Relaxed structures: P42/mnm TiO2(110) on Imma Ca3GeO(110)

4 cells of TiO2(110) on 2 of Ca3GeO(110), with [1-10] along [001]; the film is strained by +2.8% and −2.8% in the plane and +0.5% along its normal. The learned potential PET-MAD placed the film on the substrate, for up to three pairs of terminations. DFT then relaxed up to 6 Å on each side of the interface, with the rest of the substrate held and the rest of the film rigid, and the same atoms of each slab alone.

The interface (54 Ca, 18 Ge, 114 O and 48 Ti atoms), relaxed in r2SCAN+rVV10:
234
Lattice="-3.3475 5.7697 0 -9.9448 -5.7697 0 0 0 57.6" pbc="T T F"
O -3.311 5.613 7.235
Ca -2.651 3.784 7.971
Ca -1.782 0.26 8.141
Ca -8.615 -4.565 8.171
Ca -8.481 0.918 8.252
Ca -5.13 1.256 8.342
Ge -9.687 -1.805 8.411
Ge -6.911 3.677 8.379
Ca -6.562 -1.841 8.518
O -3.294 1.864 9.432
O -6.657 -3.849 9.573
Ca -10.179 -0.079 10.846
Ca -11.454 -3.15 10.856
Ca -3.532 -0.044 10.89
Ge -6.633 0.027 10.956
Ca -8.189 2.637 11.016
Ca -4.834 3.106 10.952
Ge -3.358 5.761 10.998
Ca -8.207 -2.819 11.063
O -9.972 -1.925 12.323
O -3.315 -1.906 12.319
Ca -11.768 -1.043 13.525
Ca -5.122 -1.043 13.525
Ge -6.63 -3.837 13.643
Ca -8.443 -0.712 13.643
Ca -1.797 -0.712 13.643
Ge -3.332 1.933 13.643
Ca -9.804 -3.76 13.762
Ca -6.505 2.01 13.762
O -9.941 -5.768 14.998
O -6.642 0.002 14.998
Ca -6.78 -2.005 16.235
Ca -3.481 3.764 16.235
Ge -9.953 -1.929 16.354
Ca -11.488 0.716 16.354
Ca -4.842 0.716 16.354
Ge -6.655 3.841 16.354
Ca -8.163 1.048 16.472
Ca -1.517 1.048 16.472
O -6.627 -3.845 17.709
O -3.328 1.925 17.709
Ca -8.438 -2.967 18.945
Ca -5.139 2.802 18.945
Ge -9.947 -5.761 19.064
Ca -11.759 -2.636 19.064
Ca -5.113 -2.636 19.064
Ge -6.648 0.009 19.064
Ca -9.822 0.086 19.182
Ca -3.175 0.086 19.182
O -9.959 -1.922 20.419
O -3.312 -1.922 20.419
Ca -10.096 -3.929 21.655
Ca -6.797 1.84 21.655
Ca -8.158 -1.208 21.774
Ge -9.971 1.917 21.774
Ge -3.325 1.917 21.774
Ca -4.859 4.562 21.774
Ca -11.48 -0.876 21.892
Ca -4.833 -0.876 21.892
O -9.943 -5.769 23.129
O -6.644 0.001 23.129
Ca -8.455 0.878 24.366
Ca -1.809 0.878 24.366
Ca -8.43 -4.56 24.484
Ge -9.964 -1.915 24.484
Ge -3.318 -1.915 24.484
Ca -5.131 1.21 24.484
Ca -6.492 -1.838 24.603
Ca -3.193 3.931 24.603
O -3.346 1.938 25.834
O -6.656 -3.831 25.883
Ge -6.652 0.045 27.027
Ge -9.928 -5.722 27.086
Ca -10.183 -0.093 27.066
Ca -3.512 -0.061 27.091
Ca -8.363 -2.833 27.154
Ca -4.975 2.921 27.218
Ca -8.24 2.741 27.307
Ca -1.671 2.71 27.355
O -3.253 -1.875 28.55
O -9.917 -1.877 28.66
Ge -6.776 -3.909 29.498
Ca -8.039 -0.668 29.55
Ca -1.458 -0.68 29.608
Ge -3.197 2.001 29.807
Ca -9.716 -3.734 30.135
Ca -11.525 -0.903 30.093
Ca -4.576 -0.83 30.264
Ca -6.225 2.252 30.297
O -6.488 0.113 30.812
O -10.855 1.399 31.248
O -9.939 -5.757 31.287
O -2.437 -1.412 31.476
O -8.055 3.009 31.498
O -9.66 -3.228 32.423
O -10.933 -1.051 32.39
O -7.242 -1.871 32.54
O -8.567 0.393 32.535
Ti -9.477 2.21 32.509
O -4.627 -0.372 32.672
Ti -6.568 0.053 32.658
O -5.942 1.931 32.686
Ti -4.513 5.064 32.714
Ti -11.936 0.762 32.785
O -2.124 1.064 32.784
Ti -4.033 1.491 32.797
O -3.459 3.371 32.774
Ti -11.583 -2.889 32.955
Ti -9.046 -1.407 32.978
Ti -7.021 3.636 33.004
O -13.158 0.057 33.992
O -10.726 1.478 33.951
O -8.354 2.858 34.015
O -5.681 4.399 34.079
O -6.584 0.023 34.717
O -4.064 1.481 34.743
O -11.489 -2.824 34.764
O -9.069 -1.413 34.758
Ti -7.419 -4.205 36.042
O -9.275 -3.872 36.027
O -6.799 -2.429 36.032
O -4.301 -1.004 35.995
O -11.302 -0.364 36.034
O -1.809 0.454 36.036
Ti -5.28 0.67 35.993
O -8.835 1.06 36.034
O -6.346 2.502 35.996
O -3.823 3.955 36.038
Ti -9.874 -5.707 36.056
Ti -7.795 -0.577 36.077
Ti -2.837 2.121 36.087
Ti -8.245 2.911 36.071
Ti -5.692 4.284 36.086
Ti -10.355 -2.019 36.162
O -11.532 -2.847 37.328
O -9.046 -1.404 37.328
O -6.56 0.038 37.328
O -4.073 1.481 37.328
O -13.206 0.038 38.035
O -10.72 1.481 38.035
O -8.233 2.923 38.035
O -5.747 4.365 38.035
O -9.634 -3.255 39.311
Ti -11.531 -2.847 39.312
O -7.148 -1.812 39.311
Ti -9.045 -1.405 39.312
O -10.941 -0.997 39.311
O -4.662 -0.37 39.311
Ti -6.559 0.037 39.312
O -8.454 0.445 39.311
Ti -11.962 0.758 39.312
O -2.176 1.072 39.311
Ti -4.072 1.48 39.312
O -5.968 1.888 39.311
Ti -9.476 2.201 39.312
O -3.482 3.33 39.311
Ti -6.99 3.643 39.312
Ti -4.503 5.086 39.312
O -13.206 0.038 40.588
O -10.72 1.481 40.588
O -8.233 2.923 40.588
O -5.747 4.366 40.588
O -11.532 -2.847 41.295
O -9.046 -1.404 41.295
O -6.56 0.038 41.295
O -4.073 1.481 41.295
O -9.267 -3.882 42.571
O -6.781 -2.44 42.571
Ti -10.288 -2.127 42.572
O -4.295 -0.997 42.571
Ti -7.802 -0.684 42.572
O -11.308 -0.37 42.572
Ti -13.205 0.037 42.572
O -1.808 0.445 42.571
Ti -5.316 0.758 42.572
O -8.822 1.072 42.572
Ti -10.719 1.48 42.572
Ti -2.83 2.201 42.572
O -6.336 2.515 42.572
Ti -8.232 2.922 42.572
O -3.849 3.957 42.572
Ti -5.746 4.365 42.572
O -11.532 -2.847 43.848
O -9.046 -1.404 43.848
O -6.56 0.038 43.848
O -4.073 1.481 43.848
O -13.206 0.038 44.555
O -10.72 1.481 44.555
O -8.233 2.923 44.555
O -5.747 4.365 44.555
O -9.622 -3.277 45.849
O -7.136 -1.835 45.849
O -10.95 -0.985 45.83
O -4.649 -0.392 45.849
O -8.464 0.458 45.83
Ti -11.873 0.606 45.752
O -2.163 1.05 45.849
O -5.978 1.9 45.83
Ti -9.387 2.048 45.752
O -3.491 3.343 45.83
Ti -6.901 3.491 45.752
Ti -4.414 4.933 45.752
Ti -11.482 -2.949 45.949
Ti -8.996 -1.507 45.949
Ti -6.509 -0.064 45.949
Ti -4.023 1.378 45.949
O -13.203 0.026 47.102
O -10.716 1.468 47.102
O -8.23 2.911 47.102
O -5.744 4.353 47.102
O -11.536 -2.835 47.817
O -9.05 -1.393 47.817
O -6.564 0.05 47.817
O -4.078 1.492 47.817
Ti -9.87 -5.726 48.92
Ti -7.384 -4.284 48.92
Ti -4.897 -2.842 48.92
Ti -2.411 -1.399 48.92
O -9.248 -3.927 49.233
O -6.762 -2.484 49.233
O -4.276 -1.042 49.233
O -11.345 -0.316 49.249
O -1.789 0.401 49.233
O -8.859 1.126 49.249
O -6.373 2.569 49.249
O -3.887 4.011 49.249
Ti -10.312 -2.117 49.279
Ti -7.826 -0.675 49.279
Ti -5.34 0.767 49.279
Ti -2.854 2.21 49.279
O -11.542 -2.847 50.377
O -9.056 -1.404 50.377
O -6.569 0.038 50.377
O -4.083 1.48 50.377

The strained slab of P42/mnm TiO2(110) alone (96 O and 48 Ti atoms), relaxed in r2SCAN+rVV10:
144
Lattice="-3.3475 5.7697 0 -9.9448 -5.7697 0 0 0 32" pbc="T T F"
O -13.173 0.051 6.576
O -10.688 1.495 6.568
O -8.2 2.935 6.576
O -5.713 4.376 6.568
O -9.63 -3.193 7.696
O -7.144 -1.75 7.695
O -10.881 -1.037 7.688
O -4.66 -0.304 7.688
O -8.395 0.405 7.688
Ti -11.925 0.772 7.671
O -2.174 1.138 7.688
O -5.911 1.851 7.696
Ti -9.448 2.214 7.671
O -3.424 3.293 7.695
Ti -6.957 3.663 7.67
Ti -4.475 5.098 7.671
Ti -11.499 -2.835 8.005
Ti -9.013 -1.392 8.008
Ti -6.528 0.053 8.005
Ti -4.041 1.494 8.009
O -2.375 -1.378 9.129
O -13.173 0.051 9.134
O -10.679 1.48 9.128
O -8.201 2.936 9.134
O -11.499 -2.834 9.831
O -9.011 -1.395 9.833
O -6.528 0.053 9.831
O -4.044 1.498 9.833
Ti -2.457 -1.237 11.009
Ti -13.173 0.05 10.996
Ti -10.598 1.34 11.009
Ti -8.204 2.939 10.996
O -9.238 -3.852 11.112
O -6.767 -2.416 11.112
O -4.292 -0.972 11.104
O -11.278 -0.385 11.105
O -1.776 0.488 11.104
O -8.762 1.074 11.104
O -6.289 2.52 11.112
O -3.815 3.954 11.112
Ti -10.176 -2.256 11.184
Ti -7.687 -0.807 11.184
Ti -5.37 0.916 11.184
Ti -2.877 2.357 11.184
O -11.5 -2.833 12.389
O -9.013 -1.391 12.389
O -6.527 0.052 12.389
O -4.041 1.494 12.389
O -13.173 0.052 13.096
O -10.687 1.494 13.096
O -8.201 2.936 13.096
O -5.715 4.379 13.096
O -9.602 -3.241 14.372
Ti -11.499 -2.834 14.373
O -7.116 -1.799 14.372
Ti -9.012 -1.392 14.373
O -10.908 -0.984 14.372
O -4.63 -0.356 14.372
Ti -6.526 0.051 14.373
O -8.422 0.459 14.372
Ti -11.93 0.772 14.373
O -2.143 1.086 14.372
Ti -4.04 1.493 14.373
O -5.936 1.901 14.372
Ti -9.443 2.214 14.373
O -3.45 3.343 14.372
Ti -6.957 3.657 14.373
Ti -4.471 5.099 14.373
O -13.173 0.052 15.649
O -10.687 1.494 15.649
O -8.201 2.937 15.649
O -5.715 4.379 15.649
O -11.5 -2.833 16.356
O -9.013 -1.391 16.356
O -6.527 0.052 16.356
O -4.041 1.494 16.356
O -9.235 -3.869 17.632
O -6.748 -2.426 17.632
Ti -10.256 -2.113 17.633
O -4.262 -0.984 17.632
Ti -7.77 -0.671 17.633
O -11.276 -0.356 17.632
Ti -13.172 0.051 17.633
O -1.776 0.459 17.632
Ti -5.284 0.772 17.633
O -8.79 1.086 17.632
Ti -10.686 1.493 17.633
Ti -2.797 2.214 17.633
O -6.303 2.528 17.632
Ti -8.2 2.936 17.633
O -3.817 3.971 17.632
Ti -5.714 4.378 17.633
O -11.5 -2.833 18.909
O -9.013 -1.391 18.909
O -6.527 0.052 18.909
O -4.041 1.494 18.909
O -13.173 0.052 19.616
O -10.687 1.494 19.616
O -8.201 2.936 19.616
O -5.715 4.379 19.616
Ti -11.841 0.619 20.813
Ti -9.354 2.062 20.813
Ti -6.868 3.504 20.813
Ti -4.382 4.947 20.813
O -9.589 -3.264 20.91
O -7.103 -1.821 20.91
O -10.918 -0.971 20.891
O -4.617 -0.379 20.91
O -8.431 0.471 20.891
O -2.131 1.064 20.91
O -5.945 1.914 20.891
O -3.459 3.356 20.891
Ti -11.449 -2.936 21.01
Ti -8.963 -1.493 21.01
Ti -6.477 -0.051 21.01
Ti -3.991 1.392 21.01
O -13.17 0.039 22.163
O -10.684 1.482 22.163
O -8.198 2.924 22.163
O -5.712 4.367 22.163
O -11.504 -2.822 22.878
O -9.018 -1.379 22.878
O -6.532 0.063 22.878
O -4.045 1.506 22.878
Ti -13.185 0.057 23.981
Ti -10.699 1.499 23.981
Ti -8.213 2.942 23.981
Ti -5.726 4.384 23.981
O -9.216 -3.913 24.294
O -6.729 -2.471 24.294
Ti -10.28 -2.104 24.34
O -4.243 -1.028 24.294
Ti -7.794 -0.661 24.34
O -11.313 -0.303 24.31
O -1.757 0.414 24.294
Ti -5.308 0.781 24.34
O -8.827 1.14 24.31
Ti -2.821 2.223 24.34
O -6.34 2.582 24.31
O -3.854 4.025 24.31
O -11.509 -2.833 25.438
O -9.023 -1.391 25.438
O -6.537 0.051 25.438
O -4.051 1.494 25.438
